Relaxed point defects in Cu2CdSiTeSe3 (Cm)

Each is one defect in a periodic cell, named by the atoms that it adds and removes. Nearby atoms may have rearranged, and its site needn't be the most stable one. Unless it was free, the lattice is the bulk crystal's, which may come from another functional.

Ni in place of one Cu atom (Cd6Cu11NiSe18Si6Te6, charge +1, atomic moments summing to 1.8 μB), loosely relaxed in r2SCAN:
48
Lattice="-4.0532 -8.2368 5.5574 4.0532 -8.2368 -5.5574 8.378 -4.1184 5.5732" pbc="T T T"
Se 4.311 -12.353 -1.403
Te 3.917 -8.225 -1.33
Cu 4.207 -14.316 0
Cu 4.175 -10.391 -0.006
Cu 0.02 -10.193 -0.005
Cu 8.279 -10.182 -0.025
Cu 0.026 -6.279 -0.014
Cu 4.166 -6.062 0.001
Ni -0.015 -14.555 0.095
Se 2.099 -14.184 1.199
Se 2.082 -10.509 1.23
Se 2.082 -5.946 1.242
Se 2.069 -2.302 1.232
Se 6.244 -14.667 1.281
Se 10.35 -14.211 1.262
Se 10.303 -10.535 1.261
Se 6.219 -10.061 1.257
Se 6.217 -6.399 1.252
Cd 2.16 -16.499 2.641
Si 2.001 -12.326 2.65
Si 6.13 -16.512 2.67
Si 10.317 -12.398 2.694
Cd 6.297 -12.349 2.654
Cd 2.185 -8.224 2.655
Si 6.157 -8.229 2.668
Cd -1.939 -4.135 2.666
Si 2.027 -4.122 2.664
Se 4.354 -16.461 4.141
Se 0.233 -12.355 4.135
Se 8.512 -12.358 4.144
Se 4.385 -8.247 4.147
Te 3.977 -12.374 4.203
Te -0.127 -8.244 4.228
Te 8.139 -8.223 4.239
Te 3.99 -4.131 4.242
Te 8.141 -16.507 4.26
Cu 4.245 -10.206 5.546
Cu 4.244 -14.518 5.564
Cu 0.103 -10.407 5.557
Cu 4.245 -6.302 5.561
Cu 8.375 -6.037 5.559
Se 6.294 -14.165 6.809
Se 6.303 -10.513 6.789
Se 2.166 -10.091 6.8
Cd 6.404 -16.438 8.238
Cd 2.234 -12.365 8.221
Si 6.3 -12.324 8.224
Se 4.486 -12.314 9.723

Ni in place of one Cu atom (Cd6Cu11NiSe18Si6Te6, charge +3, atomic moments summing to 1.8 μB), loosely relaxed in r2SCAN:
48
Lattice="-4.0532 -8.2368 5.5574 4.0532 -8.2368 -5.5574 8.378 -4.1184 5.5732" pbc="T T T"
Se 4.282 -12.355 -1.424
Te 3.917 -8.227 -1.316
Cu 4.222 -14.302 -0.011
Cu 4.181 -10.413 -0.007
Cu 0.028 -10.184 -0.008
Cu 8.278 -10.163 -0.015
Cu 0.026 -6.284 -0.021
Cu 4.161 -6.036 0.006
Ni -0.009 -14.557 0.109
Se 2.12 -14.194 1.203
Se 2.079 -10.51 1.231
Se 2.072 -5.948 1.245
Se 2.065 -2.3 1.232
Se 6.245 -14.672 1.285
Se 10.366 -14.21 1.26
Se 10.297 -10.538 1.259
Se 6.214 -10.057 1.259
Se 6.217 -6.4 1.253
Cd 2.161 -16.505 2.628
Si 2.007 -12.336 2.638
Cd 2.179 -8.23 2.637
Si 6.157 -16.51 2.686
Cd 6.31 -12.351 2.653
Si 10.299 -12.398 2.688
Si 6.178 -8.23 2.68
Si 2.03 -4.119 2.663
Se 4.349 -16.457 4.137
Se 0.204 -12.357 4.109
Se 4.373 -8.239 4.143
Te 3.984 -12.368 4.219
Se 8.512 -12.356 4.151
Te -0.121 -8.252 4.243
Te 8.142 -8.22 4.245
Te 8.143 -16.512 4.268
Te 3.997 -4.128 4.255
Cu 4.257 -14.527 5.569
Cu 0.105 -10.438 5.56
Cu 4.252 -10.183 5.551
Cu 4.255 -6.311 5.57
Cu 8.384 -6.03 5.555
Se 6.307 -14.162 6.807
Se 6.312 -10.518 6.788
Se 2.165 -10.082 6.802
Cd 6.363 -16.443 8.207
Cd 2.245 -12.361 8.224
Si 6.279 -12.329 8.227
Cd 6.398 -8.255 8.219
Se 4.482 -12.307 9.732

Ni in place of one Cu atom (Cd6Cu11NiSe18Si6Te6, atomic moments summing to 0.9 μB), loosely relaxed in r2SCAN:
48
Lattice="-4.0532 -8.2368 5.5574 4.0532 -8.2368 -5.5574 8.378 -4.1184 5.5732" pbc="T T T"
Se 4.301 -12.357 -1.421
Te 3.911 -8.24 -1.343
Ni 0.029 -14.588 0.041
Cu 4.186 -14.307 0.002
Cu 4.172 -10.399 -0.002
Cu 0.03 -10.236 -0.021
Cu 8.305 -10.196 -0.008
Cu 0.022 -6.282 -0.03
Cu 4.159 -6.071 -0.011
Se 2.076 -14.173 1.207
Se 2.085 -10.53 1.241
Se 10.36 -10.536 1.238
Se 6.216 -6.427 1.232
Se 2.074 -5.956 1.235
Se 2.06 -2.298 1.222
Se 6.239 -14.672 1.267
Se 10.358 -14.208 1.263
Se 6.228 -10.078 1.253
Cd 2.175 -16.476 2.627
Si 2.021 -4.123 2.649
Si 6.164 -16.513 2.671
Si 2.023 -12.359 2.664
Cd 6.319 -12.368 2.667
Si 10.309 -12.369 2.669
Cd 2.173 -8.245 2.653
Si 6.172 -8.243 2.665
Se 4.374 -16.479 4.134
Se 0.239 -12.356 4.137
Se 4.388 -8.237 4.138
Te 3.993 -12.36 4.237
Se 8.533 -12.378 4.156
Te -0.152 -8.234 4.22
Te 8.142 -8.221 4.234
Te 3.996 -4.124 4.213
Te 8.147 -16.549 4.258
Cu 0.099 -10.397 5.546
Cu 8.371 -6.022 5.54
Cu 4.259 -14.529 5.561
Cu 4.258 -10.184 5.559
Cu 4.253 -6.282 5.558
Se 6.318 -14.199 6.806
Se 6.317 -10.526 6.795
Se 2.161 -10.086 6.789
Cd 6.407 -16.494 8.217
Cd 2.247 -12.382 8.196
Si 6.263 -12.355 8.213
Cd 6.412 -8.255 8.233
Se 4.455 -12.307 9.682

Ni in place of one Cu atom (Cd12Cu23NiSe36Si12Te12, charge -1), relaxed in r2SCAN:
96
Lattice="-12.5218 0 -5.5785 -0.1811 8.2368 -11.1253 -0.1811 -8.2368 -11.1253" pbc="T T T"
Cd -10.728 0.04 -25.198
Se -8.51 -0.002 -23.68
Te -4.726 0.007 -23.591
Cu -12.782 -2.161 -22.271
Cu -8.641 -1.955 -22.264
Cu -8.624 1.958 -22.261
Cu -12.778 2.166 -22.28
Se -6.579 -2.295 -21.019
Se -10.724 -1.826 -21.015
Se -10.72 1.828 -21.024
Se -6.565 2.295 -21.01
Cd -10.673 -4.129 -19.582
Si -10.783 0.001 -19.596
Cd -6.478 -0.001 -19.605
Si -2.499 0.035 -19.595
Cd -10.629 4.114 -19.612
Se -8.425 -4.119 -18.115
Se -12.561 -0.015 -18.119
Se -4.287 -0.002 -18.103
Se -8.419 4.121 -18.11
Te -4.658 -4.12 -18.017
Te -8.8 0.003 -18.035
Te -0.511 0 -18.031
Te -4.637 4.124 -18.032
Ni -12.678 -6.273 -16.679
Cu -8.58 -6.058 -16.673
Cu -8.55 -2.16 -16.699
Cu -12.696 -1.995 -16.723
Cu -4.413 -1.952 -16.691
Cu -12.691 1.951 -16.712
Cu -4.4 1.959 -16.697
Cu -8.549 2.161 -16.7
Cu -8.551 6.088 -16.698
Cu -12.696 6.316 -16.72
Se -6.496 -6.415 -15.451
Se -10.704 -5.957 -15.514
Se -10.636 -2.3 -15.457
Se -2.351 -2.282 -15.458
Se -10.635 2.287 -15.451
Se -10.641 5.947 -15.457
Se -6.496 -1.827 -15.443
Se -6.49 1.826 -15.448
Se -2.341 2.287 -15.446
Se -6.49 6.412 -15.446
Si -10.684 -4.158 -14.047
Cd -6.378 -4.129 -14.025
Si -2.362 -4.105 -13.998
Cd -10.54 -0.02 -14.048
Si -6.546 -0.001 -14.016
Cd -2.244 -0.01 -14.042
Si -10.695 4.124 -14.032
Cd -6.399 4.121 -14.039
Si -2.399 4.115 -14.021
Se -12.47 -4.12 -12.569
Se -12.474 4.113 -12.557
Se -4.185 4.118 -12.55
Te -8.701 -4.121 -12.467
Se -4.173 -4.124 -12.544
Se -8.329 0 -12.545
Te -4.561 -0.001 -12.458
Te -8.715 4.118 -12.465
Te -0.422 4.13 -12.454
Te -0.414 -4.2 -12.386
Cu -4.276 -6.078 -11.111
Cu -12.598 -2.175 -11.146
Cu -4.306 -2.172 -11.128
Cu -8.456 -1.964 -11.135
Cu -8.469 1.957 -11.125
Cu -12.607 2.166 -11.128
Cu -4.318 2.168 -11.127
Cu -4.307 6.081 -11.136
Se -2.175 -6.415 -9.952
Se -6.396 -2.296 -9.884
Se -10.542 -1.84 -9.896
Se -2.249 -1.835 -9.879
Se -10.549 1.819 -9.883
Se -2.256 1.826 -9.88
Se -6.403 2.293 -9.882
Se -2.256 6.412 -9.876
Cd -2.138 -4.174 -8.51
Si -6.449 -4.121 -8.451
Cd -6.317 -0.008 -8.462
Si -2.311 -0.009 -8.455
Si -6.462 4.121 -8.453
Cd -2.163 4.127 -8.474
Si -10.639 -0.011 -8.441
Se -4.094 0.002 -6.982
Te -8.635 0.013 -6.894
Te -0.333 0.001 -6.888
Se -12.378 0.087 -6.918
Cu -4.222 -1.953 -5.566
Cu -4.216 1.952 -5.554
Se -2.165 -2.294 -4.317
Se -2.165 2.294 -4.302
Si -6.357 0.003 -2.887
Cd -2.007 0.002 -2.878

Ag in place of one Cd atom (AgCd5Cu12Se18Si6Te6, charge -1), relaxed in r2SCAN:
48
Lattice="-4.0532 -8.2368 5.5574 4.0532 -8.2368 -5.5574 8.378 -4.1184 5.5732" pbc="T T T"
Se 4.299 -12.358 -1.422
Te 3.942 -8.232 -1.372
Cu 0.034 -14.499 0.032
Cu 4.141 -14.294 0.015
Cu 4.147 -10.382 -0.038
Cu 0.02 -10.178 0.002
Cu 8.321 -10.164 0.013
Cu 4.151 -6.074 -0.028
Cu 0.029 -1.94 0.016
Se 2.08 -10.513 1.243
Se 6.212 -10.065 1.238
Se 6.207 -6.407 1.245
Se 2.074 -5.964 1.233
Se 6.211 -14.655 1.253
Se 2.085 -14.183 1.27
Se 10.356 -14.179 1.252
Se 10.359 -10.536 1.268
Se 2.065 -2.303 1.258
Si 2.019 -12.365 2.641
Si 2.023 -4.116 2.638
Ag 2.184 -16.493 2.653
Si 6.146 -16.471 2.705
Cd 6.305 -12.358 2.657
Si 10.33 -12.361 2.704
Cd 2.164 -8.239 2.652
Si 6.165 -8.241 2.662
Se 4.37 -16.468 4.14
Se 8.51 -12.353 4.143
Se 0.242 -12.334 4.14
Se 4.381 -8.233 4.143
Te 8.155 -16.471 4.238
Te 3.993 -12.347 4.225
Te -0.144 -8.235 4.23
Te 8.14 -8.224 4.232
Te 3.998 -4.108 4.224
Cu 4.244 -14.526 5.546
Cu 8.388 -10.398 5.549
Cu 0.079 -10.396 5.578
Cu 4.244 -10.181 5.57
Cu 4.238 -6.274 5.552
Se 6.307 -14.179 6.817
Se 6.307 -10.526 6.818
Se 2.162 -10.057 6.817
Cd 6.417 -16.482 8.23
Cd 2.264 -12.353 8.225
Si 6.257 -12.354 8.244
Cd 6.416 -8.226 8.236
Se 4.473 -12.335 9.722

Al in place of one Si atom (AlCd12Cu24Se36Si11Te12, charge -1), relaxed in r2SCAN:
96
Lattice="-12.5218 0 -5.5785 -0.1811 8.2368 -11.1253 -0.1811 -8.2368 -11.1253" pbc="T T T"
Cd -10.685 -0.006 -25.12
Se -8.554 -0.003 -23.615
Te -4.71 0 -23.562
Cu -12.784 -2.167 -22.262
Cu -8.658 -1.963 -22.246
Cu -8.663 1.957 -22.245
Se -6.579 -2.295 -21.039
Se -10.744 -1.832 -20.994
Se -10.749 1.829 -20.999
Se -6.582 2.291 -21.034
Cd -10.637 -4.128 -19.606
Si -10.791 0 -19.58
Cd -6.483 -0.005 -19.632
Si -2.485 -0.002 -19.568
Cd -10.637 4.118 -19.604
Se -8.42 -4.101 -18.138
Se -12.571 -0.002 -18.105
Se -4.284 -0.002 -18.114
Se -8.421 4.1 -18.137
Te -4.644 -4.102 -18.046
Te -8.796 0.001 -18.037
Te -0.513 0.001 -18.006
Te -4.646 4.103 -18.047
Cu -12.675 -6.294 -16.697
Cu -8.548 -6.047 -16.719
Cu -8.541 -2.158 -16.699
Cu -12.691 -1.96 -16.698
Cu -4.409 -1.951 -16.69
Cu -12.688 1.961 -16.699
Cu -4.406 1.951 -16.691
Cu -8.547 2.159 -16.7
Cu -0.271 2.169 -16.685
Cu -8.547 6.056 -16.723
Cu -12.679 6.297 -16.699
Se -6.494 -6.354 -15.509
Se -10.63 -2.297 -15.455
Se -10.624 5.949 -15.456
Se -6.496 6.348 -15.503
Se -10.624 -5.953 -15.449
Se -2.35 -2.295 -15.442
Se -6.49 -1.832 -15.438
Se -6.492 1.824 -15.446
Se -10.63 2.293 -15.45
Se -2.352 2.292 -15.436
Cd -6.391 -4.163 -14.068
Cd -6.388 4.149 -14.072
Si -10.674 -4.129 -14.024
Si -2.411 -4.126 -14.012
Cd -10.534 -0.005 -14.045
Si -6.542 -0.002 -14.026
Cd -2.249 -0.005 -14.035
Si -10.673 4.128 -14.025
Si -2.412 4.126 -14.012
Se -12.461 -4.117 -12.554
Se -8.323 -0.003 -12.552
Se -12.459 4.117 -12.556
Te -8.699 -4.12 -12.461
Se -4.188 -4.124 -12.541
Te -4.564 0 -12.457
Te -8.696 4.118 -12.462
Se -4.189 4.119 -12.54
Te -0.428 -4.128 -12.448
Te -0.429 4.131 -12.447
Cu -4.294 -6.081 -11.122
Cu -12.599 -2.164 -11.135
Cu -4.312 -2.168 -11.13
Cu -8.456 -1.96 -11.138
Cu -8.45 1.958 -11.138
Cu -12.6 2.169 -11.137
Cu -4.316 2.166 -11.129
Cu -4.289 6.081 -11.123
Se -2.233 -6.416 -9.869
Se -6.399 -2.292 -9.885
Se -10.539 -1.826 -9.892
Se -2.255 -1.829 -9.879
Se -10.538 1.823 -9.899
Se -2.255 1.824 -9.885
Se -6.398 2.287 -9.879
Se -2.232 6.41 -9.865
Si -6.451 -4.135 -8.472
Cd -2.14 -4.131 -8.475
Si -10.589 0.001 -8.462
Cd -6.302 -0.006 -8.455
Si -2.314 -0.001 -8.452
Si -6.449 4.134 -8.471
Cd -2.14 4.12 -8.475
Se -12.372 0 -7.004
Se -4.084 -0.001 -6.977
Te -8.622 0.004 -6.892
Te -0.329 0.002 -6.892
Cu -4.229 -1.972 -5.583
Cu -4.22 1.972 -5.583
Se -2.167 -2.296 -4.327
Se -2.163 2.293 -4.32
Al -6.381 -0.001 -2.913
Cd -2.09 -0.005 -2.879

Al in place of one Si atom (AlCd12Cu24Se36Si11Te12, atomic moments summing to 0.8 μB), relaxed in r2SCAN:
96
Lattice="-12.5218 0 -5.5785 -0.1811 8.2368 -11.1253 -0.1811 -8.2368 -11.1253" pbc="T T T"
Cd -10.693 -0.009 -25.126
Se -8.559 0.002 -23.615
Te -4.706 0.003 -23.568
Cu -12.785 -2.163 -22.262
Cu -12.788 2.167 -22.265
Cu -8.662 -1.955 -22.245
Cu -8.658 1.958 -22.246
Se -6.578 -2.291 -21.034
Se -10.746 -1.834 -20.993
Se -10.745 1.827 -20.999
Se -6.579 2.293 -21.035
Cd -10.642 -4.132 -19.605
Si -10.794 0.001 -19.577
Cd -6.487 0.004 -19.626
Si -2.493 -0.001 -19.57
Cd -10.637 4.121 -19.609
Se -8.421 -4.096 -18.132
Se -12.57 -0.001 -18.103
Se -4.287 0 -18.111
Se -8.419 4.097 -18.14
Te -4.638 -4.093 -18.049
Te -8.795 0.001 -18.033
Te -0.515 0.001 -18.01
Te -4.643 4.104 -18.049
Cu -12.672 -6.294 -16.698
Cu -8.542 -6.043 -16.716
Cu -8.54 -2.154 -16.697
Cu -12.688 -1.959 -16.699
Cu -4.408 -1.946 -16.687
Cu -12.688 1.962 -16.699
Cu -4.403 1.956 -16.693
Cu -8.545 2.16 -16.701
Cu -8.545 6.053 -16.729
Cu -12.678 6.301 -16.703
Se -6.486 -6.349 -15.503
Se -10.628 -2.298 -15.456
Se -6.489 1.824 -15.452
Se -10.63 2.293 -15.455
Se -10.623 5.951 -15.46
Se -6.497 6.346 -15.509
Se -10.622 -5.955 -15.449
Se -2.35 -2.292 -15.439
Se -6.491 -1.828 -15.439
Se -2.349 2.296 -15.438
Cd -6.393 -4.148 -14.064
Cd -6.392 4.139 -14.081
Si -10.678 -4.126 -14.022
Si -2.414 -4.126 -14.013
Cd -10.534 -0.004 -14.048
Si -6.542 0.004 -14.025
Cd -2.246 0.004 -14.032
Si -10.676 4.123 -14.032
Si -2.408 4.128 -14.017
Se -12.46 -4.118 -12.553
Se -8.324 -0.003 -12.555
Se -12.46 4.124 -12.557
Te -8.699 -4.12 -12.46
Se -4.189 -4.123 -12.54
Te -4.564 0.002 -12.459
Te -8.695 4.124 -12.469
Se -4.193 4.122 -12.548
Te -0.429 -4.127 -12.446
Te -0.427 4.131 -12.449
Cu -4.29 -6.082 -11.126
Cu -12.598 -2.164 -11.136
Cu -4.308 -2.164 -11.132
Cu -8.453 -1.958 -11.14
Cu -8.452 1.96 -11.146
Cu -12.599 2.174 -11.143
Cu -4.319 2.17 -11.132
Cu -4.288 6.082 -11.129
Se -2.232 -6.413 -9.868
Se -6.396 -2.291 -9.891
Se -10.538 -1.824 -9.897
Se -2.253 -1.824 -9.881
Se -10.537 1.827 -9.903
Se -2.257 1.826 -9.89
Se -6.401 2.285 -9.887
Se -2.235 6.412 -9.876
Si -6.449 -4.129 -8.472
Cd -2.136 -4.12 -8.474
Si -10.59 -0.001 -8.47
Cd -6.301 -0.014 -8.466
Si -2.311 0.001 -8.454
Si -6.454 4.121 -8.473
Cd -2.134 4.113 -8.484
Se -12.371 0.004 -7.005
Se -4.086 0.003 -6.98
Te -8.616 0.008 -6.896
Te -0.326 0.004 -6.894
Cu -4.23 -1.968 -5.584
Cu -4.221 1.978 -5.588
Se -2.167 -2.291 -4.331
Se -2.164 2.294 -4.329
Al -6.397 -0.013 -2.916
Cd -2.083 -0.006 -2.889
